Relaxed surfaces of NbLiGa2 (P4/mmm)

Miller indices refer to the conventional cell with roughly a = 4.0 Å, c = 3.8 Å. A slab's termination, or an adsorbate's site, needn't be the most stable one. Unless it was free, the lattice is the bulk crystal's, which may come from another functional.

A (100) slab (8 Ga, 4 Li and 4 Nb atoms), relaxed in PBEsol with the first 8 atoms held:
16
Lattice="3.7375 0 0 0 3.9735 0 0 0 28.6872" pbc="T T F"
Nb 0 0 11.363
Ga 1.869 1.987 11.363
Ga 1.869 0 13.35
Li 0 1.987 13.35
Nb 0 0 15.337
Ga 1.869 1.987 15.337
Ga 1.869 0 17.324
Li 0 1.987 17.324
Ga 1.869 1.987 7.255
Nb 0 0 7.501
Ga 1.869 0 9.36
Li 0 1.987 9.399
Nb 0 0 19.274
Ga 1.869 1.987 19.424
Ga 1.869 0 21.25
Li 0 1.987 21.728

A (111) slab (14 Ga, 7 Li and 7 Nb atoms), relaxed in PBEsol:
28
Lattice="5.455 0 0 2.5607 4.8166 0 0 0 28.2551" pbc="T T F"
Li 4.041 2.428 6.82
Ga 2.783 0.042 7.279
Ga 1.344 2.438 7.279
Nb 0.047 0.028 7.588
Ga 4.119 0.868 9.608
Ga 2.7 3.229 9.608
Nb 5.399 3.244 9.612
Li 1.453 0.873 9.682
Nb 2.884 1.733 11.892
Ga 5.61 1.743 11.872
Ga 4.172 4.136 11.872
Li 6.901 4.147 11.873
Nb 0.334 0.2 14.128
Ga 3.061 0.2 14.128
Ga 1.614 2.609 14.128
Li 4.341 2.609 14.128
Li 1.782 1.071 16.382
Ga 4.511 1.082 16.383
Ga 3.073 3.475 16.383
Nb 5.799 3.485 16.363
Nb 3.284 1.974 18.643
Ga 5.983 1.989 18.647
Ga 4.564 4.349 18.647
Li 7.23 4.345 18.573
Nb 0.62 0.372 20.667
Ga 3.339 0.359 20.976
Ga 1.884 2.78 20.976
Li 4.642 2.789 21.436

A (211) slab (28 Ga, 14 Li and 14 Nb atoms), relaxed in PBEsol:
56
Lattice="5.455 0 0 0.6672 13.481 0 0 0 26.0139" pbc="T T F"
Li 1.472 0.114 7.097
Ga 4.924 13.148 7.431
Ga 3.503 11.053 8.124
Ga 3.182 4.458 8.172
Li 4.68 8.612 8.344
Nb 0.463 4.47 8.413
Nb 0.795 11.155 8.404
Li 4.346 2.068 8.567
Ga 1.648 2.2 8.883
Ga 2.017 8.843 8.911
Ga 0.427 6.669 9.749
Nb 3.52 13.331 9.793
Ga 0.827 13.379 9.795
Nb 3.131 6.57 9.861
Ga 4.515 4.34 10.596
Ga 4.833 11.053 10.585
Li 1.805 4.316 10.678
Li 2.153 11.065 10.669
Ga 3.066 2.064 11.316
Ga 3.384 8.789 11.341
Nb 0.319 2.072 11.378
Nb 0.64 8.817 11.392
Ga 1.901 6.535 12.228
Li 4.648 6.544 12.235
Ga 2.278 13.278 12.208
Li 4.998 13.277 12.206
Ga 0.5 4.255 13.007
Nb 3.228 4.255 13.007
Ga 0.834 10.995 13.007
Nb 3.561 10.995 13.007
Li 1.808 1.966 13.779
Ga 4.555 1.975 13.786
Li 2.125 8.714 13.808
Ga 4.845 8.713 13.806
Nb 0.682 6.438 14.636
Nb 1.028 13.174 14.622
Ga 3.389 6.446 14.698
Ga 3.739 13.202 14.673
Li 4.651 4.194 15.336
Li 4.97 10.926 15.345
Ga 1.94 4.17 15.418
Ga 2.29 10.938 15.429
Nb 3.325 1.94 16.153
Ga 0.841 8.611 16.219
Nb 3.603 8.66 16.221
Ga 0.574 1.841 16.265
Ga 4.808 6.31 17.131
Ga 5.106 13.147 17.103
Li 2.11 6.442 17.447
Nb 0.537 4.039 17.601
Nb 0.873 10.836 17.61
Li 2.443 13.379 17.669
Ga 3.274 4.052 17.842
Ga 3.62 10.938 17.89
Ga 2.199 8.843 18.583
Li 4.984 8.395 18.917

A (311) slab (18 Ga, 9 Li and 9 Nb atoms), relaxed in PBEsol:
36
Lattice="5.455 0 0 -2.2271 9.0825 0 0 0 24.3081" pbc="T T F"
Li -1.142 4.673 7.053
Ga 2.86 0.051 7.356
Ga 1.668 4.419 7.455
Nb 0.145 0.116 7.581
Li 1.794 6.91 8.23
Ga 0.115 2.528 8.489
Ga -0.907 7.05 8.46
Nb 2.848 2.43 8.652
Ga 3.046 4.91 9.734
Li 1.474 0.367 9.845
Ga 4.192 0.366 9.764
Nb 0.298 4.911 9.772
Ga 0.509 7.349 10.887
Nb 3.22 7.347 10.94
Ga 1.583 2.817 10.979
Li 4.324 2.822 10.989
Ga 0.167 0.71 12.154
Nb 2.894 0.71 12.154
Ga -0.947 5.251 12.154
Li 1.781 5.251 12.154
Li -0.763 7.679 13.319
Ga 1.979 7.685 13.329
Nb 0.341 3.155 13.368
Ga 3.052 3.153 13.421
Ga 1.597 1.054 14.544
Li 4.314 1.053 14.464
Nb 3.264 5.591 14.536
Ga 0.516 5.592 14.575
Nb 0.713 8.072 15.656
Ga 4.469 3.452 15.848
Ga 3.447 7.974 15.819
Li 1.767 3.592 16.078
Nb 0.188 1.303 16.727
Ga 1.893 6.083 16.854
Ga 2.929 1.368 16.952
Li -0.751 5.829 17.256
